Relaxed structures from a DFT study of interstitial N at the coincidence interface of Si-terminated NiSi2(111) with Ti-terminated TiN(111)

They can include metastable forms and reference structures, such as a clean host or a free molecule. Learned potentials proposed many of the starting structures, and made any amorphous part.

A periodic cell (N37Ni35Si70Ti48), relaxed in r2SCAN with the first 45 atoms held:
190
Lattice="9.52 3.2978 0 -7.616 6.5957 0 0 0 25.4853" pbc="T T T"
N 3.16 1.16 19.832
N 0.298 1.735 19.925
N 5.089 3.35 19.925
N -3.524 4.99 19.925
N -2.553 2.259 19.969
N 7.909 2.808 19.999
N 2.236 3.923 19.963
N -0.642 4.45 19.999
N -6.387 5.575 19.963
N 4.115 6.116 19.999
N 1.256 6.656 20.042
N -1.602 7.174 19.963
Ti 4.713 1.685 20.968
Ti 1.928 2.243 20.968
Ti -4.779 6.147 20.968
Ti -0.06 0.109 21.111
Ti 3.859 4.474 21.111
Ti -1.936 5.493 21.111
Ti -0.968 2.774 21.222
Ti -3.791 3.374 21.222
Ti 6.621 3.927 21.222
Ti 0.981 4.978 21.207
Ti 2.846 7.258 21.207
Ti -0.061 7.733 21.207
Si 1.123 2.339 23.24
Si 5.199 2.334 23.24
Si -4.46 5.403 23.24
Si 2.999 5.609 23.225
Si -0.523 5.67 23.225
Si 1.291 8.69 23.225
Si -2.553 2.259 23.274
Ni 3.16 1.16 23.7
Ni -0.689 1.115 23.899
Ni -2.493 4.446 23.899
Ni 5.044 4.515 23.899
Ni 1.221 4.475 24.158
Ni 3.162 7.718 24.158
Ni -0.617 7.777 24.158
Si -0.659 3.339 24.746
Si 3.171 3.349 24.654
Si 6.956 3.378 24.746
Si -6.358 6.672 24.654
Si -2.567 6.651 24.654
Si 5.086 6.657 24.746
Si 1.256 6.656 24.872
Si 3.148 1.151 0.642
Si -0.663 1.144 0.752
Si -2.556 4.449 0.751
Si 5.049 4.455 0.751
Si 1.241 4.454 0.902
Si -0.656 7.743 0.903
Si 3.14 7.74 0.905
Ni 3.18 3.322 1.543
Ni -2.607 6.629 1.546
Ni -6.368 6.686 1.545
Ni -0.688 3.323 1.593
Ni 6.947 3.382 1.597
Ni 5.085 6.634 1.59
Ni 1.237 6.642 1.704
Si 5.055 2.229 2.342
Si 1.252 2.26 2.34
Si -4.49 5.544 2.343
Si -2.567 2.247 2.407
Si -0.693 5.532 2.363
Si 3.166 5.527 2.354
Si 1.245 8.867 2.359
Si -0.687 3.326 3.92
Si 3.158 3.323 3.883
Si 6.94 3.351 3.923
Si -2.609 6.621 3.887
Si 5.053 6.628 3.915
Si -6.386 6.661 3.886
Si 1.22 6.63 3.974
Ni 5.054 2.212 4.67
Ni 1.242 2.266 4.666
Ni -4.519 5.523 4.668
Ni -0.71 5.525 4.686
Ni 3.144 5.524 4.668
Ni 1.233 8.845 4.678
Ni -2.579 2.238 4.752
Si -0.646 1.139 5.456
Si 3.129 1.127 5.452
Si 1.223 4.45 5.459
Si 5.023 4.409 5.453
Si -2.615 4.453 5.482
Si -0.668 7.724 5.47
Si 3.119 7.72 5.481
Si 1.248 2.233 7.012
Si 5.015 2.197 7.016
Si -4.524 5.537 7.022
Si -0.724 5.54 7.026
Si 3.11 5.511 7.009
Si 1.236 8.819 7.018
Si 6.927 5.523 7.055
Ni 3.119 1.116 7.734
Ni 4.983 4.401 7.745
Ni -0.634 1.101 7.754
Ni -2.627 4.46 7.8
Ni 1.21 4.457 7.767
Ni -0.676 7.711 7.789
Ni 3.093 7.706 7.805
Si -0.694 3.312 8.457
Si 6.922 3.335 8.458
Si 5.003 6.609 8.541
Si 1.195 6.627 8.632
Si 3.091 3.237 8.651
Si -6.303 6.631 8.715
Si -2.652 6.694 8.708
Si 4.98 4.385 10.047
Si -0.62 1.079 10.062
Si 1.156 4.392 10.078
Si -2.597 4.464 10.109
Si -0.697 7.74 10.14
Si 3.085 7.712 10.142
Ni -0.741 3.307 10.688
Ni 6.969 3.385 10.681
Ni 5.04 6.552 10.805
Ni 3.045 3.34 10.979
Ni 1.151 6.634 10.995
Ni -6.393 6.515 11.086
Ni -2.492 6.683 11.069
Si -2.508 2.202 11.617
Si -4.3 5.347 11.63
Si 2.852 5.431 11.647
Si 0.888 2.176 11.687
Si 5.188 2.525 11.666
Si -0.673 5.397 11.68
Si 1.115 8.873 11.675
Si 3.136 1.16 11.766
N 4.134 6.126 12.566
Ti -0.941 2.857 13.691
Ti 6.695 3.84 13.694
Ti 5.619 6.638 13.706
Ti 0.016 0.074 13.819
Ti 3.82 4.457 13.814
Ti 0.956 5.054 13.768
Ti -1.948 5.568 13.837
Ti 2.821 7.206 13.761
Ti 0.01 7.716 13.754
Ti 4.735 1.667 13.891
Ti 1.938 2.283 13.887
Ti -4.804 6.148 13.896
N -1.276 1.183 14.902
N -2.23 3.909 14.926
N 5.423 4.995 14.933
N 1.556 0.647 15.019
N 6.358 2.244 14.957
N 3.516 2.814 15.013
N 0.626 3.393 14.952
N -5.104 4.451 14.982
N 2.549 5.579 14.982
N -0.324 6.099 14.978
N -3.206 6.63 15.026
N 1.547 8.319 14.973
Ti -2.533 2.269 16.142
Ti 3.162 1.162 16.217
Ti 0.287 1.731 16.181
Ti 7.913 2.819 16.169
Ti 5.085 3.368 16.187
Ti 2.218 3.923 16.199
Ti -0.627 4.457 16.175
Ti -3.491 4.993 16.202
Ti -6.38 5.565 16.206
Ti 4.123 6.116 16.194
Ti 1.257 6.665 16.206
Ti -1.587 7.199 16.198
N -0.038 0.064 17.458
N 4.77 1.717 17.454
N 1.878 2.278 17.451
N -0.973 2.814 17.459
N -3.812 3.348 17.463
N 6.659 3.922 17.459
N 3.807 4.481 17.46
N 0.947 5.02 17.473
N -1.897 5.541 17.461
N -4.779 6.087 17.453
N 2.835 7.207 17.471
N -0.004 7.754 17.47
Ti 1.558 0.608 18.686
Ti -1.284 1.157 18.74
Ti 6.365 2.261 18.735
Ti 3.484 2.828 18.689
Ti 0.606 3.385 18.734
Ti -2.232 3.905 18.742
Ti -5.105 4.433 18.739
Ti 5.383 5.011 18.744
Ti -3.174 6.646 18.688
Ti 2.52 5.567 18.771
Ti -0.321 6.107 18.769
Ti 1.568 8.297 18.773

A periodic cell (N37Ni35Si70Ti48), relaxed in r2SCAN with the first 45 atoms held:
190
Lattice="9.52 3.2978 0 -7.616 6.5957 0 0 0 25.4853" pbc="T T T"
N 3.16 1.16 19.832
N 0.298 1.735 19.925
N 5.089 3.35 19.925
N -3.524 4.99 19.925
N -2.553 2.259 19.969
N 7.909 2.808 19.999
N 2.236 3.923 19.963
N -0.642 4.45 19.999
N -6.387 5.575 19.963
N 4.115 6.116 19.999
N 1.256 6.656 20.042
N -1.602 7.174 19.963
Ti 4.713 1.685 20.968
Ti 1.928 2.243 20.968
Ti -4.779 6.147 20.968
Ti -0.06 0.109 21.111
Ti 3.859 4.474 21.111
Ti -1.936 5.493 21.111
Ti -0.968 2.774 21.222
Ti -3.791 3.374 21.222
Ti 6.621 3.927 21.222
Ti 0.981 4.978 21.207
Ti 2.846 7.258 21.207
Ti -0.061 7.733 21.207
Si 1.123 2.339 23.24
Si 5.199 2.334 23.24
Si -4.46 5.403 23.24
Si 2.999 5.609 23.225
Si -0.523 5.67 23.225
Si 1.291 8.69 23.225
Si -2.553 2.259 23.274
Ni 3.16 1.16 23.7
Ni -0.689 1.115 23.899
Ni -2.493 4.446 23.899
Ni 5.044 4.515 23.899
Ni 1.221 4.475 24.158
Ni 3.162 7.718 24.158
Ni -0.617 7.777 24.158
Si -0.659 3.339 24.746
Si 3.171 3.349 24.654
Si 6.956 3.378 24.746
Si -6.358 6.672 24.654
Si -2.567 6.651 24.654
Si 5.086 6.657 24.746
Si 1.256 6.656 24.872
Si 3.126 1.168 0.644
Si -0.688 1.162 0.754
Si -2.58 4.466 0.752
Si 5.024 4.474 0.751
Si 1.213 4.475 0.904
Si -0.685 7.765 0.9
Si 3.113 7.766 0.904
Ni 3.151 3.342 1.541
Ni -2.634 6.65 1.546
Ni -0.717 3.343 1.595
Ni 6.915 3.404 1.594
Ni -6.398 6.711 1.553
Ni 5.052 6.661 1.592
Ni 1.208 6.672 1.698
Si 1.221 2.288 2.346
Si 5.021 2.253 2.342
Si -4.522 5.573 2.346
Si 3.13 5.552 2.347
Si -2.605 2.273 2.401
Si -0.721 5.559 2.357
Si 1.209 8.895 2.361
Si -0.743 3.367 3.921
Si 3.104 3.363 3.881
Si 6.881 3.395 3.921
Si -6.441 6.71 3.896
Si -2.658 6.662 3.889
Si 4.99 6.676 3.916
Si 1.166 6.683 3.967
Ni 1.186 2.319 4.677
Ni 4.996 2.253 4.67
Ni -4.575 5.578 4.676
Ni -0.752 5.569 4.674
Ni 3.076 5.565 4.658
Ni 6.869 5.583 4.741
Ni 1.168 8.898 4.681
Si -0.715 1.2 5.445
Si 4.951 4.454 5.446
Si 3.067 1.185 5.468
Si -2.665 4.505 5.462
Si 1.161 4.501 5.484
Si -0.733 7.768 5.477
Si 3.052 7.768 5.461
Si 1.159 2.315 7.028
Si 4.923 2.263 7.021
Si -4.602 5.612 7.029
Si -0.784 5.604 7.017
Si 3.014 5.571 7
Si 6.834 5.597 7.042
Si 1.143 8.892 7.023
Ni -0.738 1.194 7.732
Ni 4.874 4.472 7.733
Ni 3.022 1.198 7.757
Ni -2.684 4.539 7.759
Ni 1.127 4.529 7.818
Ni -0.767 7.767 7.8
Ni 3.003 7.764 7.769
Si 6.819 3.412 8.424
Si -0.782 3.397 8.49
Si 4.937 6.696 8.48
Si 2.984 3.316 8.722
Si -6.44 6.7 8.66
Si 1.109 6.701 8.657
Si -2.76 6.754 8.723
Si -0.796 1.194 10.04
Si -2.68 4.544 10.079
Si 4.818 4.509 10.054
Si 2.991 7.758 10.084
Si 1.098 4.541 10.175
Si -0.844 7.811 10.152
Ni 6.763 3.508 10.632
Ni -0.823 3.397 10.728
Ni 4.949 6.666 10.724
Ni -6.652 6.574 10.96
Ni 1.089 6.761 11.033
Ni 2.912 3.494 11.096
Ni -2.668 6.709 11.103
Si 6.849 5.606 11.633
Si 0.814 9.013 11.639
Si 3.033 1.253 11.734
Si 0.805 2.23 11.709
Si 5.038 2.645 11.691
Si -4.508 5.298 11.72
Si -0.759 5.535 11.665
Si 3.069 5.694 11.67
N -6.133 5.573 12.618
Ti 6.699 3.839 13.65
Ti 0.115 0.048 13.741
Ti -0.938 2.826 13.706
Ti 0.991 5.041 13.698
Ti -3.842 3.336 13.752
Ti 3.798 4.435 13.802
Ti 2.843 7.24 13.763
Ti 0.025 7.694 13.765
Ti 4.741 1.659 13.894
Ti 1.941 2.309 13.897
Ti -1.942 5.569 13.857
Ti -4.78 6.152 13.987
N -1.27 1.17 14.886
N 6.375 2.241 14.936
N -2.242 3.893 14.914
N 5.407 4.983 14.9
N 1.569 0.657 15.045
N 3.529 2.812 15.021
N 0.616 3.388 14.955
N -5.091 4.439 15.001
N 2.541 5.545 14.973
N -0.308 6.076 14.969
N 1.574 8.309 14.954
N -3.156 6.637 15.06
Ti -2.55 2.256 16.134
Ti 7.928 2.821 16.146
Ti 3.185 1.172 16.242
Ti 0.287 1.72 16.182
Ti 5.104 3.376 16.175
Ti 2.217 3.916 16.195
Ti -0.638 4.444 16.168
Ti -3.48 4.982 16.222
Ti -6.371 5.548 16.224
Ti 4.122 6.1 16.183
Ti 1.268 6.641 16.197
Ti -1.568 7.203 16.208
N -0.036 0.059 17.456
N 4.784 1.72 17.458
N 1.876 2.275 17.455
N -0.973 2.806 17.455
N -3.812 3.339 17.462
N 6.669 3.913 17.453
N 3.81 4.473 17.457
N 0.947 5.015 17.467
N -1.887 5.538 17.468
N -4.773 6.086 17.466
N 2.839 7.198 17.472
N 0.011 7.754 17.465
Ti 1.557 0.608 18.689
Ti -1.282 1.155 18.736
Ti 6.368 2.258 18.733
Ti 3.486 2.827 18.687
Ti 0.61 3.384 18.734
Ti -2.228 3.902 18.744
Ti -5.102 4.428 18.741
Ti 5.386 5.01 18.74
Ti -3.168 6.642 18.695
Ti 2.523 5.566 18.771
Ti -0.318 6.106 18.767
Ti 1.569 8.297 18.77

A periodic cell (N37Ni35Si70Ti48), relaxed in r2SCAN with the first 45 atoms held:
190
Lattice="9.52 3.2978 0 -7.616 6.5957 0 0 0 25.4853" pbc="T T T"
N 3.16 1.16 19.832
N 0.298 1.735 19.925
N 5.089 3.35 19.925
N -3.524 4.99 19.925
N -2.553 2.259 19.969
N 7.909 2.808 19.999
N 2.236 3.923 19.963
N -0.642 4.45 19.999
N -6.387 5.575 19.963
N 4.115 6.116 19.999
N 1.256 6.656 20.042
N -1.602 7.174 19.963
Ti 4.713 1.685 20.968
Ti 1.928 2.243 20.968
Ti -4.779 6.147 20.968
Ti -0.06 0.109 21.111
Ti 3.859 4.474 21.111
Ti -1.936 5.493 21.111
Ti -0.968 2.774 21.222
Ti -3.791 3.374 21.222
Ti 6.621 3.927 21.222
Ti 0.981 4.978 21.207
Ti 2.846 7.258 21.207
Ti -0.061 7.733 21.207
Si 1.123 2.339 23.24
Si 5.199 2.334 23.24
Si -4.46 5.403 23.24
Si 2.999 5.609 23.225
Si -0.523 5.67 23.225
Si 1.291 8.69 23.225
Si -2.553 2.259 23.274
Ni 3.16 1.16 23.7
Ni -0.689 1.115 23.899
Ni -2.493 4.446 23.899
Ni 5.044 4.515 23.899
Ni 1.221 4.475 24.158
Ni 3.162 7.718 24.158
Ni -0.617 7.777 24.158
Si -0.659 3.339 24.746
Si 3.171 3.349 24.654
Si 6.956 3.378 24.746
Si -6.358 6.672 24.654
Si -2.567 6.651 24.654
Si 5.086 6.657 24.746
Si 1.256 6.656 24.872
Si 3.197 1.163 0.645
Si -0.614 1.16 0.752
Si -2.506 4.463 0.752
Si 5.101 4.469 0.751
Si 1.303 4.466 0.903
Si -0.595 7.756 0.907
Si 3.199 7.755 0.901
Ni 3.247 3.335 1.548
Ni -2.544 6.643 1.548
Ni -6.311 6.701 1.543
Ni -0.626 3.344 1.597
Ni 7.008 3.397 1.593
Ni 5.146 6.651 1.591
Ni 1.314 6.656 1.706
Si 1.323 2.278 2.337
Si -4.422 5.564 2.341
Si 5.13 2.244 2.35
Si -2.496 2.264 2.403
Si 3.242 5.542 2.367
Si -0.617 5.555 2.364
Si 1.313 8.883 2.36
Si 3.284 3.345 3.891
Si -0.565 3.364 3.922
Si 7.057 3.379 3.918
Si -2.486 6.648 3.889
Si -6.274 6.689 3.884
Si 5.173 6.658 3.919
Si 1.362 6.658 3.978
Ni 5.192 2.233 4.682
Ni -2.452 2.268 4.744
Ni 1.367 2.296 4.658
Ni 3.29 5.543 4.693
Ni -4.399 5.56 4.667
Ni -0.561 5.574 4.689
Ni 1.352 8.874 4.679
Si -0.513 1.172 5.449
Si 3.266 1.168 5.449
Si -2.469 4.492 5.442
Si 5.178 4.424 5.48
Si 1.366 4.478 5.465
Si -0.523 7.762 5.513
Si 3.248 7.751 5.478
Si 5.212 2.233 7.036
Si -2.408 2.268 7.046
Si 1.429 2.278 7.003
Si 3.312 5.531 7.035
Si -4.343 5.587 7.013
Si -0.512 5.604 7.03
Si 1.41 8.861 7.025
Ni -0.454 1.153 7.735
Ni 3.307 1.174 7.73
Ni -2.413 4.527 7.725
Ni 5.207 4.415 7.791
Ni 1.409 4.484 7.776
Ni 3.274 7.748 7.802
Ni -0.472 7.766 7.874
Si -0.507 3.372 8.438
Si 5.229 6.662 8.451
Si 7.147 3.386 8.565
Si 3.29 3.285 8.691
Si 1.416 6.638 8.654
Si -6.11 6.681 8.671
Si -2.475 6.748 8.7
Si -0.381 1.164 10.018
Si -2.393 4.569 10.027
Si 1.436 4.447 10.122
Si 5.227 4.422 10.113
Si 3.33 7.729 10.142
Si -0.438 7.749 10.224
Ni -0.559 3.397 10.664
Ni 5.278 6.623 10.671
Ni 7.28 3.431 10.849
Ni 3.28 3.414 11.042
Ni -6.174 6.591 11.021
Ni 1.458 6.552 11.021
Ni -2.319 6.731 11.065
Si 1.158 2.334 11.588
Si -2.388 2.414 11.647
Si 1.496 8.714 11.598
Si 5.368 2.485 11.662
Si -4.107 5.301 11.683
Si -0.503 5.483 11.658
Si 3.477 5.642 11.701
Si 3.29 1.166 11.764
N 8.027 4.366 12.535
Ti -0.965 2.79 13.69
Ti 5.628 6.664 13.667
Ti -0.029 7.71 13.697
Ti -0.099 0.119 13.752
Ti 6.627 3.883 13.789
Ti 0.942 5.019 13.759
Ti -1.949 5.549 13.799
Ti 2.759 7.223 13.752
Ti 4.744 1.677 13.901
Ti 1.923 2.254 13.895
Ti 3.789 4.434 13.861
Ti -4.834 6.142 13.87
N -2.262 3.893 14.911
N -0.335 6.089 14.948
N 4.379 7.747 14.931
N 1.517 0.635 14.993
N -1.313 1.176 15.047
N 6.352 2.239 14.992
N 3.497 2.799 15.019
N 0.607 3.375 14.953
N 5.367 5.024 14.95
N 2.518 5.578 14.957
N -3.218 6.617 14.993
N 1.517 8.311 14.961
Ti 3.158 1.158 16.21
Ti 0.294 1.724 16.203
Ti -2.584 2.28 16.175
Ti 7.898 2.786 16.2
Ti 5.063 3.366 16.211
Ti 2.207 3.926 16.197
Ti -0.659 4.443 16.169
Ti -3.534 4.985 16.17
Ti -6.397 5.562 16.173
Ti 4.092 6.131 16.171
Ti 1.236 6.643 16.191
Ti -1.605 7.179 16.19
N -1.917 5.53 17.45
N -4.794 6.085 17.442
N -0.044 0.056 17.459
N 4.76 1.708 17.453
N 1.872 2.273 17.453
N -0.984 2.814 17.463
N -3.833 3.356 17.464
N 6.646 3.917 17.472
N 3.793 4.485 17.462
N 0.93 5.014 17.465
N 2.818 7.209 17.464
N -0.018 7.742 17.471
Ti 1.552 0.6 18.687
Ti -1.29 1.159 18.744
Ti 6.357 2.258 18.739
Ti 3.472 2.822 18.688
Ti 0.601 3.387 18.737
Ti -2.234 3.91 18.744
Ti -5.108 4.431 18.732
Ti 5.374 5.012 18.747
Ti -3.178 6.643 18.686
Ti 2.516 5.565 18.77
Ti -0.322 6.109 18.765
Ti 1.566 8.295 18.769

A periodic cell (N37Ni35Si70Ti48), relaxed in r2SCAN with the first 45 atoms held:
190
Lattice="9.52 3.2978 0 -7.616 6.5957 0 0 0 25.4853" pbc="T T T"
N 3.16 1.16 19.832
N 0.298 1.735 19.925
N 5.089 3.35 19.925
N -3.524 4.99 19.925
N -2.553 2.259 19.969
N 7.909 2.808 19.999
N 2.236 3.923 19.963
N -0.642 4.45 19.999
N -6.387 5.575 19.963
N 4.115 6.116 19.999
N 1.256 6.656 20.042
N -1.602 7.174 19.963
Ti 4.713 1.685 20.968
Ti 1.928 2.243 20.968
Ti -4.779 6.147 20.968
Ti -0.06 0.109 21.111
Ti 3.859 4.474 21.111
Ti -1.936 5.493 21.111
Ti -0.968 2.774 21.222
Ti -3.791 3.374 21.222
Ti 6.621 3.927 21.222
Ti 0.981 4.978 21.207
Ti 2.846 7.258 21.207
Ti -0.061 7.733 21.207
Si 1.123 2.339 23.24
Si 5.199 2.334 23.24
Si -4.46 5.403 23.24
Si 2.999 5.609 23.225
Si -0.523 5.67 23.225
Si 1.291 8.69 23.225
Si -2.553 2.259 23.274
Ni 3.16 1.16 23.7
Ni -0.689 1.115 23.899
Ni -2.493 4.446 23.899
Ni 5.044 4.515 23.899
Ni 1.221 4.475 24.158
Ni 3.162 7.718 24.158
Ni -0.617 7.777 24.158
Si -0.659 3.339 24.746
Si 3.171 3.349 24.654
Si 6.956 3.378 24.746
Si -6.358 6.672 24.654
Si -2.567 6.651 24.654
Si 5.086 6.657 24.746
Si 1.256 6.656 24.872
Si 3.124 1.15 0.641
Si 5.016 4.454 0.749
Si -0.693 1.141 0.752
Si -2.591 4.447 0.75
Si 1.197 4.45 0.902
Si -0.696 7.742 0.904
Si 3.098 7.736 0.906
Ni 3.139 3.321 1.538
Ni -6.395 6.685 1.538
Ni -0.736 3.317 1.59
Ni 6.91 3.386 1.602
Ni -2.644 6.625 1.556
Ni 5.038 6.634 1.584
Ni 1.185 6.631 1.711
Si 5.008 2.23 2.335
Si 1.203 2.26 2.325
Si 1.21 8.865 2.338
Si -4.533 5.535 2.352
Si -0.746 5.519 2.379
Si 3.12 5.523 2.352
Si 6.894 5.552 2.415
Si -0.782 3.321 3.92
Si 3.078 3.316 3.877
Si 6.869 3.357 3.927
Si -2.689 6.613 3.901
Si 4.963 6.624 3.909
Si -6.447 6.659 3.873
Si 1.133 6.613 3.98
Ni 1.147 2.265 4.644
Ni 1.183 8.842 4.642
Ni 4.976 2.217 4.661
Ni -4.602 5.506 4.685
Ni -0.81 5.5 4.719
Ni 3.057 5.508 4.669
Ni 6.832 5.55 4.77
Si -0.748 1.137 5.41
Si 3.034 1.13 5.408
Si -0.735 7.728 5.412
Si 1.133 4.436 5.47
Si 4.927 4.404 5.479
Si 3.032 7.695 5.487
Si -2.726 4.448 5.562
Si 1.094 2.228 6.987
Si 4.9 2.195 6.996
Si -4.669 5.512 7.048
Si 2.989 5.471 7.012
Si 1.158 8.824 6.972
Si -0.856 5.515 7.069
Si 6.761 5.55 7.083
Ni -0.81 1.11 7.682
Ni 2.964 1.121 7.665
Ni -0.735 7.725 7.687
Ni 1.083 4.421 7.794
Ni 4.845 4.372 7.796
Ni 2.97 7.649 7.831
Ni -2.792 4.494 7.952
Si -0.838 3.295 8.472
Si 6.802 3.321 8.467
Si -6.487 6.621 8.594
Si 1.06 6.558 8.623
Si -2.785 6.766 8.55
Si 2.928 3.182 8.681
Si 4.851 6.559 8.655
Si -0.833 1.058 9.986
Si -0.642 7.791 10.005
Si 1.013 4.318 10.136
Si 4.786 4.272 10.112
N -2.357 7.375 10.167
Si 2.869 7.59 10.166
Si -2.893 4.331 10.323
Ni -0.918 3.225 10.687
Ni 6.8 3.346 10.733
Ni -6.659 6.477 10.857
Ni 2.85 3.167 11.037
Ni 4.719 6.347 10.97
Ni 0.945 6.537 11.034
Si 4.935 2.166 11.358
Si 0.654 2.056 11.735
Si -4.899 5.145 11.704
Si 2.763 5.356 11.666
Si 6.805 5.45 11.665
Ni -2.907 6.265 11.716
Si 0.965 8.861 11.688
Si 2.784 1.001 11.84
Si -0.802 5.189 11.808
Ti -0.933 2.865 13.682
Ti 6.693 3.869 13.713
Ti 2.876 7.203 13.684
Ti 0.064 0.082 13.766
Ti 4.713 1.674 13.825
Ti -3.843 3.376 13.757
Ti 3.812 4.467 13.772
Ti 0.99 5.054 13.781
Ti 0.039 7.703 13.765
Ti 1.925 2.303 13.884
Ti -4.726 6.126 13.944
Ti -1.909 5.569 13.956
N -1.263 1.166 14.88
N 6.359 2.238 14.905
N 5.42 5.011 14.906
N 1.591 8.3 14.936
N 1.588 0.642 15.014
N 3.521 2.833 14.989
N 0.62 3.395 14.962
N -2.234 3.894 14.955
N -5.092 4.446 15.008
N 2.568 5.58 14.976
N -0.294 6.101 15.009
N -3.165 6.666 15.07
Ti -2.53 2.256 16.146
Ti 3.174 1.177 16.221
Ti 0.294 1.723 16.176
Ti 7.927 2.816 16.152
Ti 5.099 3.372 16.161
Ti 2.228 3.922 16.191
Ti -0.624 4.45 16.205
Ti -3.491 4.992 16.237
Ti -6.372 5.557 16.189
Ti 4.135 6.105 16.181
Ti 1.275 6.668 16.201
Ti -1.567 7.228 16.212
N -0.029 0.06 17.447
N 1.88 2.282 17.449
N 4.775 1.727 17.453
N -0.967 2.805 17.464
N -3.804 3.345 17.466
N 6.668 3.911 17.451
N 3.815 4.48 17.453
N 0.958 5.021 17.474
N -1.887 5.546 17.476
N -4.776 6.095 17.456
N 2.849 7.207 17.469
N 0.012 7.757 17.469
Ti 1.56 0.609 18.684
Ti -1.28 1.155 18.736
Ti 6.369 2.262 18.733
Ti 3.487 2.831 18.684
Ti 0.611 3.383 18.737
Ti -5.103 4.433 18.74
Ti 5.387 5.01 18.739
Ti -3.168 6.649 18.695
Ti -2.226 3.902 18.752
Ti 2.524 5.567 18.77
Ti -0.316 6.108 18.775
Ti 1.572 8.299 18.766
